Relaxed structures: Fm-3m Al(100) on Fd-3m SrPd2(111)

10 cells of Al(100) on 3 of SrPd2(111), with [01-1] along [10-1]; the film is strained by +2.3% and −1.5% in the plane and −0.2% along its normal. The learned potential PET-MAD placed the film on the substrate, for up to three pairs of terminations. DFT then relaxed up to 6 Å on each side of the interface, with the rest of the substrate held and the rest of the film rigid, and the same atoms of each slab alone.

The interface (Al60Pd36Sr18), relaxed in r2SCAN+rVV10:
114
Lattice="5.5391 0 0 -2.7696 14.3911 0 0 0 38.4" pbc="T T F"
Sr 0.002 3.2 6.802
Sr 2.772 7.997 6.802
Sr 0.002 12.794 6.802
Pd 1.374 0.793 8.416
Pd 4.165 0.796 8.414
Pd 2.769 3.214 8.413
Pd 1.395 5.593 8.414
Pd 4.143 5.59 8.416
Pd -0.001 8.011 8.413
Pd -1.375 10.39 8.414
Pd 1.374 10.387 8.416
Pd 2.769 12.808 8.413
Sr -0.002 3.199 10.141
Sr 2.768 7.996 10.141
Sr -0.002 12.793 10.141
Pd 2.771 1.6 10.66
Pd 0.002 6.397 10.66
Pd 2.771 11.194 10.66
Sr 5.536 -0.001 11.229
Sr 2.766 4.796 11.229
Sr -0.003 9.593 11.229
Pd 2.77 0 12.913
Pd 1.385 2.398 12.913
Pd 4.154 2.398 12.913
Pd 0 4.797 12.913
Pd -1.385 7.196 12.913
Pd 1.385 7.196 12.913
Pd 2.77 9.594 12.913
Pd -1.385 11.992 12.913
Pd 1.385 11.992 12.913
Sr 0 9.598 14.591
Sr 0 0.029 14.668
Sr 2.77 4.778 14.673
Pd 2.77 7.964 15.108
Pd 0.001 3.2 15.198
Pd 0.002 12.814 15.16
Sr 2.77 1.606 15.728
Sr 0 6.365 15.683
Sr 2.771 11.237 15.653
Pd -1.371 8.825 17.251
Pd 1.373 8.823 17.252
Pd 2.773 6.432 17.414
Pd 0.003 11.218 17.413
Pd -1.383 13.572 17.45
Pd 0.003 1.593 17.456
Pd 1.377 4.04 17.493
Pd 4.167 4.038 17.491
Pd 1.388 13.571 17.451
Sr 2.772 10.928 18.892
Sr 2.775 1.645 18.988
Sr 0.003 6.692 18.961
Pd 2.771 4.997 19.903
Pd 2.771 14.042 19.883
Pd 0.004 10.68 20.201
Al -1.379 12.409 21.44
Al 1.394 12.407 21.446
Al 1.376 3.591 21.489
Al 4.172 3.596 21.489
Al -1.408 9.163 21.555
Al 1.412 9.163 21.555
Al 1.365 0.766 21.697
Al 4.185 0.767 21.698
Al 1.43 6.366 21.719
Al 4.113 6.368 21.72
Al 0.002 10.765 23.486
Al 2.775 10.798 23.493
Al 0.005 2.16 23.634
Al 2.777 2.18 23.617
Al 0.003 4.976 23.622
Al 0.004 7.895 23.636
Al 2.771 7.877 23.647
Al 0.006 13.637 23.575
Al 2.778 13.65 23.645
Al 2.772 4.969 23.676
Al 1.394 0.693 25.627
Al 4.157 0.694 25.624
Al 1.387 6.452 25.647
Al 4.162 6.452 25.645
Al -1.38 9.354 25.6
Al 1.391 9.354 25.599
Al -1.377 12.192 25.601
Al 1.389 12.194 25.605
Al 1.388 3.57 25.656
Al 4.161 3.57 25.656
Al 0.006 2.135 27.658
Al 2.776 2.135 27.658
Al 0.006 5.013 27.658
Al 2.776 5.013 27.658
Al 0.006 7.891 27.658
Al 2.776 7.891 27.658
Al 0.006 10.769 27.658
Al 2.776 10.769 27.658
Al 0.006 13.648 27.658
Al 2.776 13.648 27.658
Al 1.388 0.696 29.664
Al 4.157 0.696 29.664
Al 1.388 3.574 29.664
Al 4.157 3.574 29.664
Al 1.388 6.452 29.664
Al 4.157 6.452 29.664
Al -1.382 9.331 29.664
Al 1.388 9.331 29.664
Al -1.382 12.209 29.664
Al 1.388 12.209 29.664
Al 0.003 2.132 31.688
Al 2.772 2.132 31.688
Al 0.003 5.01 31.688
Al 2.772 5.01 31.688
Al 0.003 7.889 31.688
Al 2.772 7.889 31.688
Al 0.003 10.767 31.688
Al 2.772 10.767 31.688
Al 0.003 13.645 31.688
Al 2.772 13.645 31.688

The strained slab of Fm-3m Al(100) alone (Al60), relaxed in r2SCAN+rVV10:
60
Lattice="5.5391 0 0 -2.7696 14.3911 0 0 0 24" pbc="T T F"
Al 1.392 0.7 6.965
Al 4.161 0.701 6.964
Al 1.391 3.579 6.963
Al 4.161 3.579 6.963
Al 1.392 6.458 6.964
Al 4.162 6.458 6.964
Al -1.377 9.335 6.963
Al 1.391 9.336 6.964
Al -1.378 12.214 6.964
Al 1.391 12.214 6.964
Al 0.007 2.142 8.986
Al 2.776 2.142 8.986
Al 0.007 5.021 8.985
Al 2.777 5.021 8.985
Al 0.007 7.899 8.986
Al 2.776 7.899 8.986
Al 0.007 10.777 8.985
Al 2.776 10.778 8.985
Al 0.007 13.655 8.987
Al 2.776 13.655 8.987
Al 1.394 0.703 10.991
Al 4.163 0.703 10.991
Al 1.394 3.581 10.99
Al 4.163 3.581 10.99
Al 1.393 6.46 10.991
Al 4.163 6.46 10.991
Al -1.376 9.338 10.99
Al 1.394 9.338 10.99
Al -1.376 12.216 10.99
Al 1.393 12.216 10.99
Al 0.01 2.142 13.007
Al 2.78 2.142 13.007
Al 0.01 5.02 13.007
Al 2.78 5.02 13.007
Al 0.01 7.898 13.007
Al 2.78 7.898 13.007
Al 0.01 10.776 13.007
Al 2.78 10.776 13.007
Al 0.01 13.655 13.007
Al 2.78 13.655 13.007
Al 1.391 0.703 15.013
Al 4.161 0.703 15.013
Al 1.391 3.581 15.013
Al 4.161 3.581 15.013
Al 1.391 6.459 15.013
Al 4.161 6.459 15.013
Al -1.378 9.338 15.013
Al 1.391 9.338 15.013
Al -1.378 12.216 15.013
Al 1.391 12.216 15.013
Al 0.006 2.139 17.037
Al 2.776 2.139 17.037
Al 0.006 5.018 17.037
Al 2.776 5.018 17.037
Al 0.006 7.896 17.037
Al 2.776 7.896 17.037
Al 0.006 10.774 17.037
Al 2.776 10.774 17.037
Al 0.006 13.652 17.037
Al 2.776 13.652 17.037

The interface (Al60Pd36Sr18), relaxed in r2SCAN+rVV10:
114
Lattice="5.5391 0 0 -2.7696 14.3911 0 0 0 40.32" pbc="T T F"
Pd 0.001 0.004 7.268
Pd 2.771 4.801 7.268
Pd 0.001 9.598 7.268
Sr -0.002 3.192 7.506
Sr 2.767 7.989 7.506
Sr -0.002 12.786 7.506
Pd 1.393 0.801 9.412
Pd 4.148 0.802 9.412
Pd 2.77 3.19 9.41
Pd 1.378 5.599 9.412
Pd 4.163 5.598 9.412
Pd 0 7.987 9.41
Pd -1.391 10.396 9.412
Pd 1.393 10.395 9.412
Pd 2.77 12.784 9.41
Sr -0.002 3.196 11.014
Sr 2.768 7.994 11.014
Sr -0.002 12.79 11.014
Pd 2.77 1.599 11.631
Pd 0 6.396 11.631
Pd 2.77 11.193 11.631
Sr 2.767 4.794 12.164
Sr -0.003 9.591 12.164
Sr 2.767 14.388 12.164
Pd 2.77 0 13.86
Pd 1.385 2.398 13.86
Pd 4.154 2.398 13.86
Pd 0 4.797 13.86
Pd -1.385 7.196 13.86
Pd 1.385 7.196 13.86
Pd 2.77 9.594 13.86
Pd -1.385 11.992 13.86
Pd 1.385 11.992 13.86
Sr 0.004 -0.001 15.543
Sr 2.768 4.802 15.552
Sr 0.001 9.588 15.556
Pd 0.002 3.205 16.091
Pd 2.77 8 16.094
Pd 0.002 12.789 16.083
Sr 2.775 1.609 16.682
Sr 0.001 6.398 16.696
Sr 2.772 11.177 16.692
Pd 0.006 1.588 18.308
Pd 1.4 3.99 18.323
Pd 4.151 3.992 18.325
Pd 2.774 6.383 18.311
Pd -1.374 8.8 18.326
Pd 1.385 8.801 18.33
Pd 0.007 11.184 18.31
Pd -1.383 13.598 18.301
Pd 1.398 13.596 18.299
Sr 2.781 1.471 20.131
Sr 0.001 6.354 20.145
Sr 2.791 11.377 20.145
Al -1.346 13.416 22.911
Al 1.422 13.418 22.907
Al 1.427 4.763 22.956
Al 4.192 4.764 22.969
Al -1.348 7.659 23.011
Al 1.43 7.655 23.004
Al 1.415 1.904 23.106
Al 4.206 1.899 23.098
Al -1.337 10.522 23.063
Al 1.417 10.524 23.069
Al 0.041 0.421 25.014
Al 2.812 0.434 25.021
Al 0.041 3.362 25.03
Al 2.81 3.355 25.033
Al 0.042 6.208 25.011
Al 2.81 6.205 25.002
Al 0.041 9.08 25.029
Al 2.811 9.082 25.031
Al 0.04 12 25.002
Al 2.81 11.986 25.011
Al 1.427 1.891 27.038
Al 4.195 1.892 27.038
Al 1.427 4.782 27.047
Al 4.195 4.781 27.048
Al -1.343 7.644 27.044
Al 1.428 7.646 27.044
Al -1.343 10.538 27.037
Al 1.427 10.537 27.037
Al -1.343 13.406 27.048
Al 1.426 13.406 27.047
Al 0.042 0.456 29.066
Al 2.812 0.456 29.066
Al 0.042 3.335 29.066
Al 2.812 3.335 29.066
Al 0.042 6.213 29.066
Al 2.812 6.213 29.066
Al 0.042 9.091 29.066
Al 2.812 9.091 29.066
Al 0.042 11.969 29.066
Al 2.812 11.969 29.066
Al 1.424 1.896 31.073
Al 4.193 1.896 31.073
Al 1.424 4.774 31.073
Al 4.193 4.774 31.073
Al -1.346 7.652 31.073
Al 1.424 7.652 31.073
Al -1.346 10.53 31.073
Al 1.424 10.53 31.073
Al -1.346 13.409 31.073
Al 1.424 13.409 31.073
Al 0.039 0.454 33.096
Al 2.808 0.454 33.096
Al 0.039 3.332 33.096
Al 2.808 3.332 33.096
Al 0.039 6.21 33.096
Al 2.808 6.21 33.096
Al 0.039 9.088 33.096
Al 2.808 9.088 33.096
Al 0.039 11.967 33.096
Al 2.808 11.967 33.096
